Relaxed structures from a DFT study of cyclo[C(CH3)(SiH)CHCHCHCH] adsorbed on Si-terminated PtSi(011) (axes b < a < c)

They can include metastable forms and reference structures, such as a clean host or a free molecule. Learned potentials proposed many of the starting structures, and made any amorphous part.

A slab (C6H8Pt48Si49), relaxed in rev-vdW-DF2 with the first 48 atoms held:
111
Lattice="13.2958 0 0 -5.9615 11.8844 0 0 0 25" pbc="T T F"
Si 6.135 1.099 6
Si 12.101 1.52 6
Si 1.321 4.07 6
Si 7.286 4.491 6
Si -3.494 7.041 6
Si 2.472 7.462 6
Si 4.988 10.012 6
Si -2.342 10.433 6
Pt 3.877 0.831 6.859
Pt 8.06 2.352 6.859
Pt -0.938 3.802 6.859
Pt 3.245 5.323 6.859
Pt 7.544 6.773 6.859
Pt -1.569 8.294 6.859
Pt 2.729 9.744 6.859
Pt 6.912 11.265 6.859
Pt 10.164 0.376 7.21
Pt 1.167 1.826 7.21
Pt 5.35 3.347 7.21
Pt 9.648 4.797 7.21
Pt 0.535 6.318 7.21
Pt 4.834 7.768 7.21
Pt -4.279 9.289 7.21
Pt 0.019 10.739 7.21
Si 7.906 0.108 8.069
Si 10.422 2.658 8.069
Si 3.091 3.079 8.069
Si 5.607 5.629 8.069
Si -1.723 6.051 8.069
Si 0.793 8.601 8.069
Si 6.758 9.022 8.069
Si -4.021 11.572 8.069
Si 4.608 0.151 9.099
Si 7.124 2.701 9.099
Si -0.206 3.122 9.099
Si 2.31 5.672 9.099
Si 8.275 6.093 9.099
Si -2.505 8.643 9.099
Si 3.461 9.065 9.099
Si 5.977 11.615 9.099
Pt 0.567 0.984 9.958
Pt 4.866 2.433 9.958
Pt 9.049 3.955 9.958
Pt 0.051 5.405 9.958
Pt 4.234 6.926 9.958
Pt 8.533 8.376 9.958
Pt -0.58 9.897 9.958
Pt 3.719 11.347 9.958
Pt -3.272 10.887 10.25
Pt 6.953 0.465 10.295
Pt 11.178 1.967 10.262
Pt 2.137 3.442 10.271
Pt 6.346 4.944 10.261
Pt -2.687 6.404 10.251
Pt 1.554 7.905 10.251
Pt 5.805 9.385 10.267
Si -0.722 7.63 11.011
Si 2.858 1.299 11.136
Si 8.953 1.634 11.127
Si -1.965 4.262 11.112
Si 6.52 7.238 11.111
Si 1.712 10.21 11.132
Si 7.799 10.55 11.121
Si 4.11 4.601 11.222
Si 3.304 7.16 12.225
Si -0.399 1.228 12.299
Si 5.565 1.619 12.302
Si 8.076 4.171 12.284
Si 0.775 4.577 12.288
Si 9.192 7.601 12.272
Si -1.568 10.161 12.304
Si 4.423 10.568 12.293
Pt 0.954 6.953 12.913
Pt 10.571 0.988 13.043
Pt 5.753 3.946 13.017
Pt 5.245 8.361 13.047
Pt -3.891 9.916 13.025
Pt 1.591 2.437 13.063
Pt 10.041 5.386 13.059
Pt -1.798 7.857 13.097
Pt 0.409 11.287 13.144
Pt 3.612 0.442 13.228
Pt 7.855 1.874 13.213
Pt -1.213 3.407 13.202
Pt 7.305 6.367 13.182
Pt 2.487 9.349 13.213
Pt 6.708 10.812 13.209
Pt 3.057 4.928 13.52
Si -0.987 5.735 14.051
Si 0.182 8.992 14.143
Si 1.32 0.167 14.172
Si 3.879 2.727 14.233
Si 9.796 3.144 14.157
Si 5.103 6.124 14.178
Si 7.53 8.677 14.217
Si 2.718 11.626 14.187
Si 2.067 6.592 15.033
H 3.076 7.597 15.524
C -0.693 6.053 15.945
C 0.066 8.396 16.021
C 0.58 6.906 16.217
C -1.81 6.989 16.324
C -1.389 8.27 16.366
H -0.687 5.099 16.496
H -2.84 6.663 16.471
H -2.029 9.132 16.563
H 0.628 9.104 16.651
C 1.043 6.722 17.674
H 1.337 5.677 17.858
H 1.908 7.365 17.898
H 0.232 6.978 18.374

A slab (C6H8Pt48Si49), relaxed in rev-vdW-DF2 with the first 48 atoms held:
111
Lattice="13.2958 0 0 -5.9615 11.8844 0 0 0 25" pbc="T T F"
Si 6.135 1.099 6
Si 12.101 1.52 6
Si 1.321 4.07 6
Si 7.286 4.491 6
Si -3.494 7.041 6
Si 2.472 7.462 6
Si 4.988 10.012 6
Si -2.342 10.433 6
Pt 3.877 0.831 6.859
Pt 8.06 2.352 6.859
Pt -0.938 3.802 6.859
Pt 3.245 5.323 6.859
Pt 7.544 6.773 6.859
Pt -1.569 8.294 6.859
Pt 2.729 9.744 6.859
Pt 6.912 11.265 6.859
Pt 10.164 0.376 7.21
Pt 1.167 1.826 7.21
Pt 5.35 3.347 7.21
Pt 9.648 4.797 7.21
Pt 0.535 6.318 7.21
Pt 4.834 7.768 7.21
Pt -4.279 9.289 7.21
Pt 0.019 10.739 7.21
Si 7.906 0.108 8.069
Si 10.422 2.658 8.069
Si 3.091 3.079 8.069
Si 5.607 5.629 8.069
Si -1.723 6.051 8.069
Si 0.793 8.601 8.069
Si 6.758 9.022 8.069
Si -4.021 11.572 8.069
Si 4.608 0.151 9.099
Si 7.124 2.701 9.099
Si -0.206 3.122 9.099
Si 2.31 5.672 9.099
Si 8.275 6.093 9.099
Si -2.505 8.643 9.099
Si 3.461 9.065 9.099
Si 5.977 11.615 9.099
Pt 0.567 0.984 9.958
Pt 4.866 2.433 9.958
Pt 9.049 3.955 9.958
Pt 0.051 5.405 9.958
Pt 4.234 6.926 9.958
Pt 8.533 8.376 9.958
Pt -0.58 9.897 9.958
Pt 3.719 11.347 9.958
Pt 5.794 9.371 10.249
Pt 6.942 0.471 10.266
Pt 11.159 1.976 10.256
Pt 2.148 3.428 10.272
Pt 6.363 4.945 10.279
Pt -2.686 6.41 10.257
Pt 1.548 7.919 10.27
Pt -3.25 10.882 10.306
Si 7.766 10.595 10.999
Si 8.921 1.649 11.123
Si -1.977 4.276 11.127
Si 4.125 4.615 11.124
Si -0.685 7.572 11.114
Si 1.696 10.223 11.124
Si 2.886 1.294 11.219
Si 6.502 7.238 11.157
Si -0.484 1.282 12.232
Si -1.567 10.149 12.207
Si 5.471 1.651 12.329
Si 8.017 4.215 12.304
Si 0.706 4.646 12.284
Si 3.264 7.181 12.307
Si 9.19 7.543 12.278
Si 4.366 10.568 12.274
Pt 10.514 1.006 13.024
Pt 0.928 6.946 13.046
Pt -3.889 9.856 12.983
Pt 0.334 11.364 13.047
Pt 1.512 2.456 13.051
Pt 5.7 3.966 13.061
Pt 10.008 5.398 13.063
Pt 5.241 8.388 13.085
Pt 6.692 10.845 13.07
Pt 7.797 1.91 13.203
Pt -1.251 3.432 13.223
Pt 3.015 4.893 13.211
Pt -1.788 7.849 13.198
Pt 2.443 9.361 13.201
Pt 7.251 6.412 13.287
Pt 3.515 0.407 13.522
Si 1.114 0.32 14.111
Si 0.19 9.086 14.124
Si 3.794 2.761 14.205
Si 9.75 3.138 14.172
Si -0.993 5.717 14.191
Si 4.952 6.149 14.204
Si 7.515 8.771 14.171
Si 2.658 11.658 14.17
Si -2.89 10.434 15.087
H -1.698 9.848 15.78
C 7.776 9.345 16.047
C -5.163 11.786 15.982
H 11.872 0.308 16.341
C 6.511 10.11 16.322
C -4.411 10.443 16.266
C 6.698 11.443 16.254
H 5.543 9.624 16.456
H 1.198 0.731 16.59
H 7.934 8.468 16.694
C -3.932 10.4 17.727
H -3.206 11.203 17.931
H -3.442 9.439 17.95
H -4.782 10.524 18.417

A slab (C6H8Pt48Si49), relaxed in rev-vdW-DF2 with the first 48 atoms held:
111
Lattice="13.2958 0 0 -5.9615 11.8844 0 0 0 25" pbc="T T F"
Si 6.135 1.099 6
Si 12.101 1.52 6
Si 1.321 4.07 6
Si 7.286 4.491 6
Si -3.494 7.041 6
Si 2.472 7.462 6
Si 4.988 10.012 6
Si -2.342 10.433 6
Pt 3.877 0.831 6.859
Pt 8.06 2.352 6.859
Pt -0.938 3.802 6.859
Pt 3.245 5.323 6.859
Pt 7.544 6.773 6.859
Pt -1.569 8.294 6.859
Pt 2.729 9.744 6.859
Pt 6.912 11.265 6.859
Pt 10.164 0.376 7.21
Pt 1.167 1.826 7.21
Pt 5.35 3.347 7.21
Pt 9.648 4.797 7.21
Pt 0.535 6.318 7.21
Pt 4.834 7.768 7.21
Pt -4.279 9.289 7.21
Pt 0.019 10.739 7.21
Si 7.906 0.108 8.069
Si 10.422 2.658 8.069
Si 3.091 3.079 8.069
Si 5.607 5.629 8.069
Si -1.723 6.051 8.069
Si 0.793 8.601 8.069
Si 6.758 9.022 8.069
Si -4.021 11.572 8.069
Si 4.608 0.151 9.099
Si 7.124 2.701 9.099
Si -0.206 3.122 9.099
Si 2.31 5.672 9.099
Si 8.275 6.093 9.099
Si -2.505 8.643 9.099
Si 3.461 9.065 9.099
Si 5.977 11.615 9.099
Pt 0.567 0.984 9.958
Pt 4.866 2.433 9.958
Pt 9.049 3.955 9.958
Pt 0.051 5.405 9.958
Pt 4.234 6.926 9.958
Pt 8.533 8.376 9.958
Pt -0.58 9.897 9.958
Pt 3.719 11.347 9.958
Pt 6.373 4.987 10.248
Pt -2.667 6.415 10.248
Pt 5.809 9.373 10.242
Pt 6.953 0.456 10.259
Pt 11.187 1.972 10.293
Pt 2.118 3.437 10.265
Pt 1.551 7.905 10.255
Pt -3.28 10.884 10.274
Si 4.055 4.692 11.046
Si 2.815 1.298 11.136
Si 8.962 1.605 11.127
Si -1.938 4.271 11.129
Si -0.681 7.588 11.121
Si 1.7 10.194 11.117
Si 7.769 10.568 11.121
Si 6.503 7.255 11.246
Si 8.021 4.155 12.173
Si -0.475 1.285 12.313
Si 5.493 1.506 12.269
Si 0.679 4.609 12.322
Si 9.116 7.602 12.272
Si -1.631 10.128 12.293
Si 4.367 10.6 12.312
Si 3.284 7.154 12.396
Pt 5.682 3.821 12.7
Pt 9.946 5.441 12.914
Pt 0.895 6.926 13.026
Pt 5.221 8.446 13.025
Pt 0.376 11.281 13.038
Pt 1.512 2.445 13.114
Pt -3.969 9.882 13.056
Pt 3.519 0.417 13.24
Pt 10.5 0.997 13.155
Pt 7.812 1.853 13.171
Pt 3.017 4.891 13.197
Pt -1.842 7.847 13.182
Pt 2.418 9.331 13.203
Pt 6.68 10.899 13.218
Pt -1.32 3.457 13.285
Pt 7.197 6.265 13.498
Si 3.838 2.77 14.094
Si -1.058 5.732 14.145
Si 7.406 8.666 14.123
Si 1.257 0.215 14.211
Si 9.633 3.237 14.176
Si 0.123 9.047 14.179
Si 2.656 11.594 14.19
Si 5.119 5.424 14.409
Si 8.187 4.886 15.289
C 4.575 3.004 15.884
H 5.501 0.943 16.123
C 5.276 4.399 16.054
C 5.662 2.022 16.171
H 9.079 5.674 16.208
C 6.836 2.615 16.442
C 6.762 4.11 16.454
H 3.711 2.885 16.564
H 7.762 2.081 16.669
H 4.778 4.967 16.857
C 7.077 4.682 17.854
H 7.015 5.782 17.861
H 8.087 4.402 18.188
H 6.353 4.288 18.585

A slab (C6H8Pt48Si49), relaxed in rev-vdW-DF2 with the first 48 atoms held:
111
Lattice="13.2958 0 0 -5.9615 11.8844 0 0 0 25" pbc="T T F"
Si 6.135 1.099 6
Si 12.101 1.52 6
Si 1.321 4.07 6
Si 7.286 4.491 6
Si -3.494 7.041 6
Si 2.472 7.462 6
Si 4.988 10.012 6
Si -2.342 10.433 6
Pt 3.877 0.831 6.859
Pt 8.06 2.352 6.859
Pt -0.938 3.802 6.859
Pt 3.245 5.323 6.859
Pt 7.544 6.773 6.859
Pt -1.569 8.294 6.859
Pt 2.729 9.744 6.859
Pt 6.912 11.265 6.859
Pt 10.164 0.376 7.21
Pt 1.167 1.826 7.21
Pt 5.35 3.347 7.21
Pt 9.648 4.797 7.21
Pt 0.535 6.318 7.21
Pt 4.834 7.768 7.21
Pt -4.279 9.289 7.21
Pt 0.019 10.739 7.21
Si 7.906 0.108 8.069
Si 10.422 2.658 8.069
Si 3.091 3.079 8.069
Si 5.607 5.629 8.069
Si -1.723 6.051 8.069
Si 0.793 8.601 8.069
Si 6.758 9.022 8.069
Si -4.021 11.572 8.069
Si 4.608 0.151 9.099
Si 7.124 2.701 9.099
Si -0.206 3.122 9.099
Si 2.31 5.672 9.099
Si 8.275 6.093 9.099
Si -2.505 8.643 9.099
Si 3.461 9.065 9.099
Si 5.977 11.615 9.099
Pt 0.567 0.984 9.958
Pt 4.866 2.433 9.958
Pt 9.049 3.955 9.958
Pt 0.051 5.405 9.958
Pt 4.234 6.926 9.958
Pt 8.533 8.376 9.958
Pt -0.58 9.897 9.958
Pt 3.719 11.347 9.958
Pt 11.188 2.016 10.248
Pt 2.148 3.444 10.248
Pt -2.672 6.402 10.241
Pt 6.933 0.466 10.265
Pt 6.365 4.934 10.255
Pt 1.535 7.912 10.274
Pt 5.806 9.37 10.259
Pt -3.256 10.885 10.293
Si 8.869 1.722 11.047
Si 2.876 1.3 11.129
Si 4.133 4.617 11.121
Si 6.514 7.223 11.116
Si -0.712 7.597 11.121
Si 1.667 10.212 11.135
Si 7.814 10.518 11.127
Si -1.979 4.284 11.246
Si -0.461 1.184 12.173
Si 5.494 1.637 12.322
Si 0.634 4.63 12.272
Si 3.183 7.157 12.293
Si 9.182 7.629 12.312
Si -1.622 10.198 12.313
Si 4.346 10.418 12.269
Si 8.099 4.182 12.396
Pt 10.496 0.849 12.699
Pt 1.465 2.47 12.914
Pt 5.709 3.955 13.026
Pt 10.035 5.475 13.024
Pt 5.191 8.309 13.037
Pt 0.845 6.91 13.056
Pt 0.365 11.358 13.114
Pt 7.832 1.92 13.199
Pt 2.973 4.875 13.182
Pt 7.232 6.359 13.203
Pt -1.801 7.928 13.218
Pt 2.371 9.329 13.239
Pt -3.943 9.91 13.156
Pt 6.665 10.766 13.172
Pt 3.495 0.486 13.285
Pt -1.286 3.293 13.5
Si 3.757 2.76 14.145
Si -1.076 5.694 14.122
Si 2.69 11.682 14.092
Si 1.153 0.265 14.176
Si 4.937 6.076 14.179
Si 7.471 8.623 14.189
Si 0.11 9.128 14.211
Si 9.934 2.448 14.411
Si -0.294 1.912 15.289
C 9.392 0.026 15.882
C 10.093 1.42 16.054
H 4.357 9.848 16.11
H 0.596 2.701 16.209
C 4.517 10.927 16.162
C 5.693 11.519 16.432
C 11.579 1.129 16.452
H 2.568 11.788 16.563
H 6.619 10.983 16.656
H 9.596 1.986 16.859
C 11.895 1.694 17.854
H 11.832 2.794 17.868
H -0.39 1.413 18.186
H 11.172 1.295 18.585

A slab (C6H8Pt48Si49), relaxed in rev-vdW-DF2 with the first 48 atoms held:
111
Lattice="13.2958 0 0 -5.9615 11.8844 0 0 0 25" pbc="T T F"
Si 6.135 1.099 6
Si 12.101 1.52 6
Si 1.321 4.07 6
Si 7.286 4.491 6
Si -3.494 7.041 6
Si 2.472 7.462 6
Si 4.988 10.012 6
Si -2.342 10.433 6
Pt 3.877 0.831 6.859
Pt 8.06 2.352 6.859
Pt -0.938 3.802 6.859
Pt 3.245 5.323 6.859
Pt 7.544 6.773 6.859
Pt -1.569 8.294 6.859
Pt 2.729 9.744 6.859
Pt 6.912 11.265 6.859
Pt 10.164 0.376 7.21
Pt 1.167 1.826 7.21
Pt 5.35 3.347 7.21
Pt 9.648 4.797 7.21
Pt 0.535 6.318 7.21
Pt 4.834 7.768 7.21
Pt -4.279 9.289 7.21
Pt 0.019 10.739 7.21
Si 7.906 0.108 8.069
Si 10.422 2.658 8.069
Si 3.091 3.079 8.069
Si 5.607 5.629 8.069
Si -1.723 6.051 8.069
Si 0.793 8.601 8.069
Si 6.758 9.022 8.069
Si -4.021 11.572 8.069
Si 4.608 0.151 9.099
Si 7.124 2.701 9.099
Si -0.206 3.122 9.099
Si 2.31 5.672 9.099
Si 8.275 6.093 9.099
Si -2.505 8.643 9.099
Si 3.461 9.065 9.099
Si 5.977 11.615 9.099
Pt 0.567 0.984 9.958
Pt 4.866 2.433 9.958
Pt 9.049 3.955 9.958
Pt 0.051 5.405 9.958
Pt 4.234 6.926 9.958
Pt 8.533 8.376 9.958
Pt -0.58 9.897 9.958
Pt 3.719 11.347 9.958
Pt 6.934 0.46 10.326
Pt 11.172 1.969 10.264
Pt 2.14 3.45 10.27
Pt 6.362 4.943 10.269
Pt -2.679 6.413 10.256
Pt 1.547 7.893 10.264
Pt 5.807 9.385 10.256
Pt -3.266 10.881 10.255
Si 2.838 1.301 11.111
Si 8.932 1.658 11.116
Si -1.966 4.274 11.122
Si 4.132 4.612 11.128
Si 6.515 7.245 11.12
Si -0.69 7.579 11.103
Si 1.72 10.194 11.073
Si 7.801 10.552 11.123
Si -0.421 1.226 12.288
Si 5.536 1.691 12.267
Si 8.065 4.237 12.292
Si 0.713 4.608 12.291
Si 3.242 7.163 12.27
Si 9.202 7.61 12.288
Si -1.552 10.149 12.291
Si 4.4 10.555 12.282
Pt 10.534 0.98 13.034
Pt 1.554 2.438 13.048
Pt 10.043 5.435 13.034
Pt 5.208 8.377 13.038
Pt -3.882 9.909 13.049
Pt 5.735 3.975 13.053
Pt 0.924 6.889 13.079
Pt 3.583 0.449 13.189
Pt 7.857 1.983 13.218
Pt -1.242 3.386 13.199
Pt 3.026 4.887 13.211
Pt 7.245 6.392 13.208
Pt -1.767 7.854 13.201
Pt 2.416 9.352 13.167
Pt 6.702 10.818 13.21
Pt 0.384 11.447 13.168
Si 2.687 11.677 14.063
Si 1.305 0.183 14.165
Si 3.824 2.746 14.179
Si 9.794 3.182 14.19
Si -0.999 5.669 14.176
Si 4.964 6.127 14.183
Si 7.499 8.673 14.176
Si 0.202 8.958 14.175
Si -0.049 10.861 15.46
H 4.314 9.61 15.755
C 2.824 11.326 15.958
C 3.353 9.947 16.143
H -1.298 11.078 16.253
H 9.451 0.218 16.383
H 6.992 1.556 16.722
C 1.458 11.308 16.672
C 2.509 9.212 16.967
H 2.659 8.17 17.247
C 7.047 0.703 17.417
C 1.43 10.01 17.364
H 6.077 0.612 17.926
H 0.64 9.71 18.055
H 7.814 0.93 18.176
